Relaxed structures from a DFT study of interstitial H in amorphous In-Ga oxide (In:Ga = 1:5)

They can include metastable forms and reference structures, such as a clean host or a free molecule. Learned potentials proposed many of the starting structures, and made any amorphous part.

A periodic cell (Ga60HIn12O108, charge +1), relaxed in r2SCAN:
181
Lattice="12.9808 0 0 0 12.9808 0 0 0 12.9808" pbc="T T T"
O 6.188 9.798 0.144
Ga 1.217 10.55 0.086
H 3.331 11.972 0.167
O 12.96 11.968 0.171
O 10.65 8.334 0.544
O 2.901 11.221 0.595
O 8.533 0.732 0.745
O 2.108 3.874 0.729
Ga 0.705 7.53 0.661
O 4.434 2.123 0.799
O 2.529 7.328 0.853
O 0.481 1.873 0.975
O 12.3 4.363 0.973
Ga 5.921 6.21 1.032
O 9.22 10.857 1.006
O 7.741 3.776 1.145
Ga 3.938 3.854 1.101
Ga 12.819 0.232 1.489
In 10.773 6.504 1.69
O 5.198 7.781 1.662
Ga 5.043 0.362 1.799
Ga 7.71 2.015 1.763
In 10.845 2.807 1.77
Ga 9.52 12.504 1.82
Ga 10.17 9.518 1.859
Ga 5.723 9.708 1.934
O 1.176 10.092 1.936
O 11.057 0.589 1.976
O 7.508 6.217 2
Ga 0.743 3.554 2.137
O 12.767 7.065 2.148
O 4.736 5.11 2.192
O 5.906 11.672 2.23
Ga 3.478 7.929 2.345
O 10.185 4.762 2.638
Ga 2.736 11.014 2.603
O 3.998 9.69 2.675
O 3.478 12.828 2.698
O 6.328 1.357 2.754
Ga 8.148 4.631 2.925
O 11.07 10.685 2.954
O 0.742 0.114 3.108
O 8.992 2.53 3.063
O 9.835 8.018 3.051
O 2.148 2.814 3.341
O 7.049 9.582 3.306
O 12.198 2.773 3.401
O 8.649 12.183 3.462
Ga 2.424 1.018 3.648
O 0.712 4.934 3.559
In 7.674 7.582 3.642
In 12.979 10.268 3.675
Ga 6.957 11.482 3.705
O 6.527 3.913 3.843
Ga 0.738 6.874 3.846
O 2.522 7.41 3.829
Ga 5.208 5.206 4
O 1.914 10.632 4.316
In 11.435 4.51 4.428
O 8.404 5.733 4.377
In 12.394 0.88 4.528
Ga 6.183 2.242 4.525
O 5.777 6.882 4.502
O 12.651 8.325 4.467
Ga 2.079 4.203 4.745
Ga 10.846 8.026 4.702
Ga 9.259 2.003 4.826
O 4.493 1.632 4.877
In 10.076 11.537 4.9
O 10.445 0.683 5.046
O 3.714 5.061 5.077
O 2.554 0.098 5.243
O 12.2 11.661 5.234
O 6.168 12.177 5.285
O 10.935 6.329 5.386
O 7.636 1.584 5.497
O 10.047 9.456 5.479
O 9.818 3.616 5.623
Ga 4.386 12.73 5.593
O 1.18 6.042 5.711
In 2.991 7.115 6.004
O 8.037 7.75 5.977
Ga 2.221 10.465 6.09
O 2.213 3.028 6.196
O 12.306 3.993 6.329
In 8.947 5.752 6.331
Ga 6.244 7.245 6.285
O 3.971 10.927 6.266
O 0.25 1.162 6.382
Ga 4.039 2.632 6.623
O 5.88 3.058 6.568
Ga 8.54 9.445 6.622
O 8.76 11.382 6.589
O 1.651 8.779 6.652
O 4.694 8.056 6.798
O 6.705 9.822 6.888
Ga 1.939 0.475 6.962
Ga 6.958 11.748 7.015
Ga 12.563 11.7 7.041
Ga 0.034 5.569 7.073
O 6.857 5.734 7.172
O 4.017 0.746 7.291
Ga 7.469 2.01 7.343
O 1.397 11.683 7.289
Ga 0.571 2.762 7.408
Ga 10.604 3.432 7.373
Ga 4.89 9.831 7.522
O 9.387 1.994 7.707
O 12.094 9.991 7.723
Ga 0.205 8.53 7.813
Ga 5.887 4.418 8.033
O 10.087 5.128 8.038
O 12.201 6.916 8.001
O 7.052 0.371 8.096
O 4.06 3.864 8.149
O 11.378 12.533 8.148
O 2.777 6.559 8.159
O 0.932 4.436 8.294
O 11.915 2.586 8.444
O 9.202 9.203 8.379
O 5.559 11.4 8.387
O 1.729 1.605 8.471
O 7.132 3.203 8.757
Ga 2.63 4.835 8.797
Ga 10.239 0.824 8.863
O 3.509 9.506 8.868
In 10.464 10.772 8.868
Ga 4.618 12.889 8.855
Ga 10.917 6.22 9.442
Ga 2.78 7.898 9.387
O 0.977 8.448 9.516
O 2.986 12.392 9.62
O 9.18 12.354 9.6
O 5.768 5.321 9.782
Ga 8.298 8.501 9.761
O 6.593 7.967 9.952
Ga 7.337 12.965 9.972
Ga 1.762 0.714 10.082
Ga 11.91 2.949 10.247
O 9.028 6.775 10.18
O 5.458 0.565 10.33
Ga 2.982 10.662 10.259
O 10.509 1.795 10.44
Ga 7.119 2.985 10.552
O 11.495 4.81 10.596
O 2.845 4.857 10.639
O 11.456 7.676 10.639
O 0.075 0.578 10.672
Ga 7.209 6.16 10.652
O 11.595 10.592 10.71
Ga 12.827 9.097 10.849
Ga 4.621 4.589 11.002
O 7.922 1.435 11.058
O 3.47 7.553 11.088
O 1.385 10.619 11.142
O 4.519 10.376 11.219
O 7.264 11.599 11.237
O 5.424 2.987 11.322
O 7.926 4.474 11.256
O 9.007 9.139 11.339
O 0.344 3.268 11.401
O 2.726 1.528 11.525
Ga 12.163 12.225 11.477
In 5.363 8.455 11.642
Ga 4.608 1.404 11.913
Ga 10.051 7.648 11.877
In 9.15 11.085 11.917
Ga 9.532 1.322 12.016
Ga 12.598 4.829 12.163
O 0.809 6.23 12.248
Ga 2.708 6.208 12.185
Ga 5.736 11.339 12.209
O 10.461 12.685 12.161
O 6.461 6.732 12.293
Ga 1.528 2.472 12.562
O 4.295 5.224 12.736
O 0.243 8.969 12.651
O 10.054 2.93 12.83
Ga 8.911 4.411 12.777
O 9.906 5.956 12.817
O 5.027 12.858 12.938

A periodic cell (Ga60HIn12O108, charge +1), relaxed in HSE06:
181
Lattice="12.9808 0 0 0 12.9808 0 0 0 12.9808" pbc="T T T"
O 6.166 9.796 0.15
Ga 1.2 10.538 0.092
H 3.326 11.959 0.17
O 12.939 11.951 0.174
O 10.631 8.341 0.562
O 2.875 11.223 0.593
O 8.522 0.745 0.75
O 2.116 3.834 0.745
Ga 0.702 7.503 0.66
O 4.459 2.126 0.778
O 2.528 7.335 0.839
O 0.512 1.833 0.988
O 12.317 4.301 0.969
O 9.22 10.868 1.022
Ga 3.95 3.855 1.063
Ga 5.948 6.232 1.06
O 7.767 3.793 1.162
Ga 12.8 0.218 1.489
In 10.742 6.531 1.712
O 5.195 7.783 1.688
Ga 5.039 0.363 1.798
Ga 7.712 2.033 1.769
In 10.841 2.813 1.775
Ga 9.499 12.521 1.829
O 11.042 0.597 1.947
Ga 10.169 9.532 1.872
Ga 5.715 9.71 1.943
O 1.16 10.106 1.943
O 7.532 6.237 2.017
Ga 0.746 3.529 2.142
O 12.759 7.012 2.134
O 4.78 5.092 2.156
O 5.896 11.675 2.243
Ga 3.465 7.938 2.331
O 10.202 4.773 2.643
Ga 2.726 11.014 2.593
O 6.324 1.369 2.744
O 3.984 9.693 2.658
O 3.46 12.831 2.679
Ga 8.161 4.64 2.937
O 11.072 10.684 2.968
O 0.701 0.104 3.121
O 8.996 2.54 3.069
O 9.826 8.035 3.061
O 2.131 2.777 3.35
O 7.037 9.579 3.312
O 12.182 2.769 3.407
O 8.643 12.164 3.462
Ga 2.38 0.982 3.632
O 0.73 4.912 3.571
In 7.677 7.587 3.659
In 12.976 10.275 3.681
Ga 6.949 11.476 3.713
O 6.535 3.916 3.847
Ga 0.735 6.859 3.842
O 2.51 7.42 3.812
Ga 5.211 5.205 3.977
O 1.903 10.655 4.312
In 11.435 4.507 4.433
O 8.414 5.739 4.387
O 12.641 8.326 4.422
In 12.376 0.886 4.539
Ga 6.198 2.243 4.523
O 5.797 6.866 4.497
Ga 2.103 4.168 4.722
Ga 10.848 8.034 4.706
Ga 9.265 2.011 4.831
O 4.527 1.632 4.909
In 10.07 11.53 4.899
O 10.433 0.674 5.016
O 3.704 5.076 5.027
O 2.566 0.117 5.244
O 12.184 11.659 5.247
O 6.16 12.168 5.29
O 10.934 6.332 5.374
O 7.644 1.596 5.5
O 10.05 9.454 5.492
O 9.832 3.614 5.627
Ga 4.39 12.747 5.609
O 1.163 6.092 5.7
In 2.974 7.138 5.982
O 8.032 7.758 5.979
Ga 2.214 10.486 6.083
O 2.242 3.041 6.202
O 12.305 4.012 6.327
In 8.953 5.768 6.332
Ga 6.239 7.241 6.278
O 3.961 10.938 6.263
O 0.257 1.206 6.358
Ga 4.062 2.626 6.635
O 5.901 3.059 6.59
O 1.641 8.803 6.646
Ga 8.538 9.45 6.633
O 8.737 11.376 6.554
O 4.686 8.066 6.757
Ga 1.922 0.492 6.948
O 6.704 9.818 6.915
Ga 6.953 11.747 7.015
Ga 12.545 11.675 7.049
Ga 0.037 5.583 7.056
O 6.866 5.745 7.171
O 4.011 0.751 7.305
O 1.378 11.704 7.267
Ga 7.475 2.009 7.35
Ga 0.578 2.784 7.404
Ga 10.607 3.445 7.379
Ga 4.883 9.837 7.505
O 9.397 1.998 7.709
O 12.091 9.981 7.743
Ga 0.21 8.529 7.818
Ga 5.914 4.422 8.036
O 10.089 5.145 8.035
O 12.209 6.916 8.005
O 7.065 0.369 8.099
O 4.083 3.884 8.138
O 2.794 6.578 8.132
O 11.361 12.521 8.144
O 0.952 4.457 8.262
O 11.927 2.621 8.444
O 9.192 9.229 8.395
O 5.546 11.412 8.369
O 1.715 1.6 8.466
O 7.154 3.208 8.765
Ga 2.647 4.854 8.759
Ga 10.22 0.809 8.862
O 3.518 9.508 8.865
In 10.476 10.765 8.904
Ga 4.604 12.883 8.861
Ga 2.791 7.899 9.373
Ga 10.937 6.217 9.452
O 0.987 8.436 9.512
O 9.17 12.345 9.591
O 2.977 12.383 9.629
O 5.789 5.316 9.791
Ga 8.316 8.497 9.777
O 6.616 7.967 9.993
Ga 7.334 12.969 9.975
Ga 1.758 0.713 10.076
Ga 11.909 2.947 10.245
O 9.036 6.779 10.207
O 5.453 0.553 10.33
Ga 2.987 10.653 10.263
O 10.522 1.779 10.434
Ga 7.119 2.997 10.557
O 11.51 4.804 10.606
O 2.848 4.883 10.594
O 11.469 7.671 10.645
O 0.085 0.544 10.678
Ga 7.21 6.164 10.679
O 11.628 10.584 10.7
Ga 12.854 9.094 10.853
O 7.927 1.443 11.048
Ga 4.609 4.581 10.975
O 3.478 7.559 11.075
O 4.521 10.365 11.218
O 1.401 10.571 11.154
O 5.413 2.98 11.294
O 7.919 4.478 11.283
O 9.042 9.155 11.335
O 7.254 11.615 11.254
O 0.341 3.24 11.407
O 2.725 1.527 11.517
Ga 12.149 12.216 11.482
In 5.36 8.454 11.645
Ga 4.604 1.399 11.908
Ga 10.072 7.652 11.884
Ga 9.531 1.32 12.01
In 9.111 11.084 11.951
O 10.435 12.667 12.138
Ga 12.614 4.799 12.174
Ga 2.711 6.215 12.16
Ga 5.721 11.336 12.21
O 0.819 6.2 12.26
O 6.434 6.73 12.312
Ga 1.527 2.449 12.571
O 4.258 5.207 12.701
O 0.238 8.947 12.661
O 10.047 2.92 12.838
Ga 8.928 4.414 12.786
O 9.918 5.962 12.835
O 5.003 12.846 12.939

A periodic cell (Ga60HIn12O108, charge +1), relaxed in r2SCAN:
181
Lattice="12.9808 0 0 0 12.9808 0 0 0 12.9808" pbc="T T T"
O 6.212 9.805 0.132
Ga 1.167 10.569 0.07
O 12.918 11.983 0.144
O 10.653 8.32 0.539
O 2.832 11.316 0.502
Ga 0.687 7.517 0.639
O 8.534 0.724 0.735
O 2.084 3.888 0.714
O 4.359 2.103 0.799
O 2.512 7.317 0.841
O 0.471 1.877 0.964
O 12.28 4.371 0.964
Ga 5.907 6.186 1.02
O 9.228 10.849 0.984
Ga 3.911 3.843 1.105
O 7.72 3.76 1.131
Ga 12.809 0.233 1.476
O 5.193 7.772 1.633
Ga 7.69 1.996 1.744
In 10.772 6.488 1.679
Ga 5.016 0.336 1.775
In 10.826 2.8 1.761
Ga 9.514 12.493 1.81
Ga 10.166 9.508 1.851
Ga 5.726 9.696 1.92
O 1.116 10.185 1.931
O 11.048 0.584 1.973
O 7.488 6.196 1.995
Ga 0.727 3.554 2.124
O 12.764 7.066 2.141
O 4.708 5.106 2.191
O 5.876 11.646 2.24
Ga 3.474 7.905 2.325
O 10.169 4.753 2.631
O 3.964 9.684 2.576
Ga 2.714 11.017 2.562
O 6.304 1.341 2.733
O 3.458 12.808 2.686
Ga 8.133 4.612 2.918
O 9.826 8.005 3.041
O 11.048 10.673 2.961
O 0.727 0.119 3.099
O 8.967 2.526 3.051
O 2.141 2.809 3.325
O 7.036 9.564 3.301
O 12.185 2.774 3.388
O 8.633 12.169 3.448
Ga 2.411 1.01 3.631
O 0.706 4.932 3.551
In 7.668 7.565 3.632
In 12.967 10.278 3.689
Ga 6.944 11.469 3.7
O 6.508 3.901 3.828
Ga 0.734 6.874 3.839
O 2.521 7.408 3.817
Ga 5.195 5.198 3.996
O 1.925 10.603 4.301
In 11.424 4.508 4.418
O 8.384 5.715 4.372
In 12.378 0.883 4.516
Ga 6.17 2.224 4.495
O 5.763 6.876 4.495
O 12.645 8.324 4.462
Ga 2.074 4.193 4.729
Ga 10.839 8.023 4.691
Ga 9.245 2 4.815
O 4.483 1.626 4.868
In 10.063 11.53 4.89
O 10.428 0.677 5.03
O 3.702 5.057 5.074
O 2.546 0.088 5.229
O 12.19 11.663 5.229
O 6.161 12.17 5.279
O 10.922 6.325 5.375
O 7.62 1.581 5.481
O 10.04 9.448 5.477
O 9.812 3.611 5.608
Ga 4.378 12.727 5.582
O 1.17 6.05 5.703
In 2.983 7.112 6.001
O 8.026 7.742 5.967
Ga 2.221 10.463 6.075
O 2.206 3.023 6.182
O 12.299 3.993 6.318
In 8.935 5.747 6.323
Ga 6.232 7.239 6.277
O 3.968 10.926 6.275
O 0.243 1.162 6.366
Ga 4.032 2.631 6.614
O 5.87 3.061 6.563
Ga 8.531 9.434 6.617
O 8.76 11.374 6.591
O 1.658 8.781 6.661
O 4.685 8.056 6.797
Ga 1.932 0.474 6.947
O 6.698 9.819 6.872
Ga 6.954 11.742 7.005
Ga 12.563 11.7 7.034
Ga 0.025 5.569 7.063
O 6.845 5.733 7.171
O 4.011 0.741 7.279
Ga 7.452 2.012 7.327
O 1.395 11.681 7.275
Ga 0.565 2.761 7.395
Ga 10.595 3.432 7.36
Ga 4.889 9.826 7.524
O 9.373 1.997 7.688
O 12.091 9.991 7.717
Ga 0.201 8.527 7.808
Ga 5.876 4.414 8.03
O 10.079 5.126 8.027
O 12.192 6.916 7.991
O 7.033 0.369 8.073
O 4.048 3.86 8.143
O 11.378 12.539 8.132
O 2.776 6.56 8.162
O 0.925 4.435 8.283
O 11.906 2.582 8.43
O 9.183 9.199 8.379
O 5.56 11.387 8.396
O 1.725 1.605 8.454
Ga 10.238 0.834 8.843
O 7.117 3.193 8.754
Ga 2.621 4.834 8.794
In 10.442 10.78 8.831
Ga 4.612 12.883 8.839
O 3.546 9.502 8.921
Ga 10.906 6.217 9.433
Ga 2.777 7.895 9.394
O 0.971 8.439 9.511
O 2.974 12.389 9.599
O 9.178 12.368 9.565
O 5.752 5.317 9.779
Ga 8.279 8.5 9.766
Ga 7.335 12.954 9.944
O 6.566 7.984 9.959
Ga 1.76 0.722 10.069
Ga 11.908 2.942 10.235
O 9.004 6.768 10.165
O 5.452 0.541 10.318
Ga 2.95 10.676 10.262
O 10.495 1.804 10.424
Ga 7.105 2.968 10.547
O 0.064 0.585 10.638
O 11.49 4.806 10.583
O 2.838 4.855 10.637
Ga 7.194 6.153 10.646
O 11.441 7.673 10.63
O 11.552 10.592 10.698
Ga 12.812 9.104 10.834
O 7.91 1.415 11.045
Ga 4.614 4.57 11
O 3.466 7.551 11.098
O 1.327 10.618 11.105
O 7.91 4.462 11.246
O 7.282 11.53 11.151
O 5.414 2.969 11.324
O 0.337 3.26 11.395
O 8.987 9.115 11.352
O 4.396 10.411 11.398
Ga 12.148 12.235 11.44
O 2.727 1.541 11.497
In 5.353 8.457 11.658
Ga 4.601 1.381 11.918
Ga 10.041 7.635 11.874
In 9.177 11.067 11.889
Ga 9.52 1.321 12.001
O 10.449 12.69 12.133
Ga 12.589 4.819 12.151
O 0.797 6.224 12.228
Ga 2.701 6.194 12.18
Ga 5.798 11.364 12.194
O 6.453 6.725 12.287
Ga 1.532 2.464 12.555
O 0.232 8.968 12.642
O 4.292 5.21 12.735
O 10.041 2.927 12.82
Ga 8.892 4.403 12.769
O 9.886 5.949 12.81
H 3.511 10.934 12.9
O 5.243 12.926 12.934

A periodic cell (Ga60HIn12O108, charge +1), relaxed in HSE06:
181
Lattice="12.9808 0 0 0 12.9808 0 0 0 12.9808" pbc="T T T"
O 6.189 9.805 0.137
Ga 1.15 10.553 0.076
O 12.902 11.968 0.144
O 2.819 11.282 0.493
Ga 0.685 7.487 0.641
O 10.632 8.33 0.558
O 8.521 0.737 0.739
O 2.09 3.849 0.73
O 4.385 2.11 0.779
O 2.511 7.322 0.829
O 0.502 1.835 0.978
O 12.297 4.306 0.961
Ga 5.936 6.209 1.049
O 9.225 10.863 1
Ga 3.923 3.847 1.065
O 7.746 3.779 1.148
Ga 12.789 0.217 1.476
Ga 7.692 2.016 1.75
In 10.738 6.518 1.703
O 5.191 7.774 1.661
Ga 5.013 0.339 1.772
In 10.823 2.806 1.765
Ga 9.492 12.512 1.819
O 11.032 0.593 1.943
Ga 10.162 9.524 1.864
Ga 5.717 9.699 1.931
O 1.098 10.208 1.94
O 7.515 6.218 2.013
Ga 0.729 3.529 2.129
O 12.755 7.009 2.128
O 4.754 5.089 2.154
Ga 3.462 7.912 2.314
O 5.862 11.649 2.257
O 10.186 4.765 2.636
O 3.951 9.685 2.566
Ga 2.706 11.014 2.552
O 6.301 1.355 2.723
O 3.433 12.81 2.653
Ga 8.147 4.622 2.93
O 11.048 10.676 2.974
O 0.682 0.107 3.114
O 8.973 2.536 3.057
O 9.815 8.025 3.053
O 2.125 2.768 3.33
O 7.025 9.562 3.307
O 12.169 2.771 3.394
O 8.626 12.152 3.449
Ga 2.364 0.969 3.611
O 0.728 4.908 3.566
In 7.67 7.571 3.65
In 12.963 10.29 3.697
Ga 6.936 11.463 3.709
O 6.517 3.905 3.833
Ga 0.731 6.86 3.839
O 2.509 7.418 3.802
Ga 5.2 5.197 3.974
O 1.915 10.625 4.298
In 11.425 4.506 4.423
O 8.396 5.722 4.383
O 12.634 8.329 4.413
In 12.359 0.891 4.529
Ga 6.187 2.224 4.492
O 5.783 6.861 4.492
Ga 2.102 4.151 4.701
Ga 10.842 8.032 4.695
Ga 9.251 2.009 4.82
O 4.519 1.625 4.9
In 10.056 11.523 4.888
O 10.416 0.668 5.001
O 3.691 5.071 5.023
O 2.56 0.106 5.227
O 12.174 11.661 5.242
O 6.153 12.161 5.284
O 10.922 6.33 5.362
O 7.629 1.594 5.484
O 10.044 9.448 5.491
O 9.826 3.61 5.613
Ga 4.383 12.743 5.599
O 1.147 6.11 5.694
In 2.965 7.136 5.98
O 8.022 7.751 5.969
Ga 2.214 10.484 6.069
O 2.237 3.034 6.188
O 0.25 1.207 6.342
O 12.298 4.013 6.316
In 8.942 5.765 6.325
Ga 6.228 7.237 6.272
O 3.958 10.937 6.273
Ga 4.057 2.624 6.627
O 5.892 3.062 6.585
Ga 8.53 9.44 6.627
O 8.735 11.368 6.553
O 1.649 8.806 6.657
O 4.677 8.066 6.756
Ga 1.916 0.492 6.931
O 6.696 9.814 6.9
Ga 0.027 5.584 7.046
Ga 6.947 11.741 7.005
Ga 12.545 11.673 7.042
O 6.856 5.745 7.171
O 4.005 0.746 7.292
Ga 7.459 2.011 7.335
O 1.376 11.703 7.252
Ga 0.572 2.784 7.392
Ga 10.598 3.444 7.367
Ga 4.881 9.832 7.508
O 9.385 2.001 7.69
O 12.088 9.98 7.738
Ga 0.207 8.525 7.814
Ga 5.903 4.418 8.033
O 10.081 5.142 8.024
O 12.199 6.915 7.997
O 7.047 0.367 8.075
O 4.072 3.88 8.133
O 2.793 6.58 8.134
O 11.36 12.525 8.128
O 0.947 4.457 8.249
O 1.711 1.601 8.448
O 11.919 2.617 8.43
O 9.173 9.225 8.394
O 5.548 11.399 8.379
Ga 10.218 0.817 8.843
O 7.141 3.2 8.761
Ga 2.639 4.854 8.755
Ga 4.598 12.877 8.845
O 3.553 9.504 8.916
In 10.456 10.771 8.871
Ga 10.928 6.212 9.443
Ga 2.789 7.897 9.38
O 0.982 8.425 9.508
O 2.966 12.381 9.607
O 9.167 12.356 9.556
O 5.774 5.313 9.788
Ga 8.296 8.497 9.78
Ga 7.33 12.958 9.946
O 6.588 7.985 10.001
Ga 1.756 0.721 10.063
Ga 11.908 2.938 10.234
O 9.011 6.772 10.193
O 5.448 0.531 10.317
Ga 2.952 10.668 10.263
O 10.508 1.786 10.418
O 0.071 0.55 10.638
Ga 7.108 2.981 10.552
O 11.506 4.797 10.594
O 2.842 4.88 10.591
O 11.453 7.666 10.637
Ga 7.195 6.159 10.674
O 11.585 10.582 10.691
Ga 12.837 9.099 10.84
O 7.915 1.425 11.035
Ga 4.602 4.564 10.974
O 3.474 7.558 11.085
O 1.341 10.573 11.115
O 7.27 11.545 11.167
O 5.405 2.964 11.295
O 7.904 4.468 11.274
O 9.022 9.132 11.347
O 0.335 3.228 11.402
O 4.397 10.401 11.393
Ga 12.135 12.224 11.445
O 2.726 1.534 11.493
In 5.349 8.456 11.662
Ga 4.601 1.38 11.913
Ga 10.06 7.64 11.881
In 9.134 11.069 11.924
Ga 9.519 1.318 11.995
O 10.423 12.672 12.11
Ga 12.607 4.787 12.163
O 0.808 6.193 12.241
Ga 2.704 6.202 12.155
Ga 5.78 11.362 12.196
O 6.427 6.724 12.307
Ga 1.532 2.439 12.565
O 4.254 5.195 12.699
O 0.229 8.943 12.653
O 10.034 2.917 12.827
Ga 8.91 4.407 12.777
O 9.898 5.956 12.829
H 3.492 10.912 12.884
O 5.223 12.918 12.934

A periodic cell (Ga60HIn12O108, charge +1), relaxed in r2SCAN:
181
Lattice="12.9808 0 0 0 12.9808 0 0 0 12.9808" pbc="T T T"
O 6.205 9.799 0.138
Ga 1.212 10.637 0.071
O 0.034 12.097 0.128
O 10.7 8.302 0.528
O 2.9 11.317 0.52
Ga 0.687 7.58 0.64
O 2.092 3.973 0.694
O 8.613 0.716 0.76
O 0.444 2.001 0.93
O 4.255 2.009 0.913
O 12.249 4.513 0.927
O 2.502 7.386 0.879
Ga 5.782 6.137 0.961
O 9.282 10.845 0.964
O 7.761 3.713 1.141
Ga 12.9 0.323 1.482
Ga 3.676 3.584 1.634
In 10.832 6.446 1.647
O 5.183 7.75 1.664
Ga 5.037 0.316 1.783
Ga 7.729 1.956 1.768
In 10.813 2.788 1.783
Ga 10.183 9.48 1.837
Ga 9.594 12.468 1.821
Ga 5.727 9.682 1.925
O 1.114 10.294 1.942
O 11.126 0.579 2.029
Ga 0.671 3.689 2.044
O 7.348 6.129 2.003
O 12.788 7.115 2.158
O 5.917 11.636 2.221
O 4.58 5.046 2.284
Ga 3.481 7.918 2.367
O 10.161 4.743 2.628
O 3.978 9.695 2.618
Ga 2.734 11.035 2.606
O 6.329 1.331 2.748
O 3.522 12.78 2.757
Ga 8.1 4.609 2.902
O 9.823 7.975 3.012
O 11.05 10.653 2.96
O 0.843 0.302 3.096
O 8.998 2.494 3.077
O 2.455 2.93 3.171
O 7.053 9.555 3.294
O 12.241 2.847 3.363
O 8.666 12.166 3.448
O 0.805 4.956 3.505
In 7.643 7.544 3.589
Ga 2.574 1.099 3.671
In 12.966 10.259 3.697
Ga 6.971 11.463 3.69
O 6.509 3.899 3.847
Ga 0.752 6.901 3.847
O 2.534 7.434 3.864
Ga 5.214 5.22 4.026
O 1.915 10.601 4.325
In 11.379 4.513 4.433
O 8.392 5.72 4.351
In 12.415 0.897 4.498
Ga 6.181 2.22 4.511
O 5.773 6.899 4.519
O 12.637 8.321 4.488
Ga 2.127 4.287 4.726
Ga 10.82 8.016 4.668
O 4.472 1.623 4.83
Ga 9.253 1.986 4.844
In 10.082 11.535 4.899
O 10.469 0.691 5.045
O 2.559 0.097 5.237
O 3.749 5.099 5.164
O 12.213 11.681 5.207
O 6.178 12.165 5.275
O 10.914 6.329 5.375
O 7.625 1.568 5.502
O 10.031 9.447 5.456
O 9.801 3.612 5.625
Ga 4.39 12.702 5.587
O 1.188 6.032 5.696
O 8.034 7.732 5.995
O 2.2 3.003 6.081
In 2.996 7.119 6.05
Ga 2.224 10.457 6.096
O 12.3 4.008 6.316
In 8.917 5.749 6.319
Ga 6.241 7.244 6.303
O 3.976 10.915 6.277
O 0.247 1.154 6.374
Ga 4.022 2.645 6.608
O 5.864 3.042 6.559
Ga 8.543 9.431 6.621
O 8.786 11.378 6.607
O 1.659 8.777 6.679
O 4.7 8.059 6.84
Ga 1.95 0.474 6.949
O 6.713 9.829 6.883
Ga 6.972 11.745 7.011
Ga 12.573 11.736 7.02
Ga 0.048 5.572 7.073
O 6.832 5.713 7.177
O 4.04 0.753 7.266
Ga 7.446 2.013 7.346
O 1.403 11.688 7.286
Ga 0.571 2.768 7.375
Ga 10.594 3.451 7.375
Ga 4.901 9.835 7.545
O 9.37 2.019 7.708
O 12.091 10.017 7.693
Ga 0.193 8.549 7.819
O 10.072 5.145 8.022
O 12.208 6.922 7.992
O 7.06 0.363 8.089
O 4.031 3.873 8.126
Ga 5.858 4.411 8.06
O 11.38 12.563 8.117
O 2.758 6.575 8.211
O 0.968 4.43 8.265
O 1.759 1.636 8.431
O 11.918 2.603 8.427
O 9.205 9.207 8.382
O 5.565 11.404 8.397
O 7.072 3.167 8.783
In 10.451 10.803 8.817
Ga 4.647 12.92 8.843
Ga 10.251 0.855 8.852
Ga 2.642 4.847 8.862
O 3.537 9.53 8.924
Ga 10.898 6.247 9.422
Ga 2.762 7.93 9.425
O 0.957 8.488 9.524
O 3.003 12.432 9.598
O 9.205 12.385 9.592
O 5.752 5.296 9.821
Ga 8.285 8.516 9.765
O 6.571 7.995 9.919
Ga 7.353 12.975 9.968
Ga 1.786 0.761 10.058
Ga 11.929 2.961 10.234
O 9.016 6.783 10.159
O 5.475 0.604 10.318
Ga 2.976 10.717 10.267
O 10.513 1.829 10.428
O 0.078 0.64 10.596
Ga 7.085 2.966 10.583
O 11.499 4.838 10.559
O 11.446 7.693 10.639
O 2.874 4.852 10.702
Ga 7.207 6.16 10.653
O 11.569 10.636 10.7
Ga 12.803 9.136 10.854
O 7.935 1.429 11.072
Ga 4.649 4.611 11.13
O 3.456 7.606 11.12
O 1.352 10.682 11.111
O 7.925 4.459 11.246
O 7.311 11.544 11.164
O 5.435 2.992 11.45
O 0.36 3.329 11.375
O 8.996 9.134 11.35
O 4.434 10.441 11.381
Ga 12.196 12.282 11.435
O 2.739 1.575 11.503
In 5.377 8.463 11.637
Ga 10.03 7.641 11.875
In 9.23 11.093 11.868
Ga 9.555 1.336 12.011
Ga 4.6 1.401 11.962
Ga 12.609 4.903 12.1
O 10.502 12.717 12.149
O 0.825 6.296 12.223
Ga 5.83 11.37 12.211
Ga 2.743 6.241 12.252
O 6.537 6.785 12.291
Ga 1.564 2.552 12.531
O 0.244 9.046 12.66
O 10.087 2.94 12.829
Ga 8.899 4.396 12.773
O 4.357 5.379 12.783
O 9.854 5.963 12.813
H 3.561 10.915 12.912
O 5.306 12.955 12.934
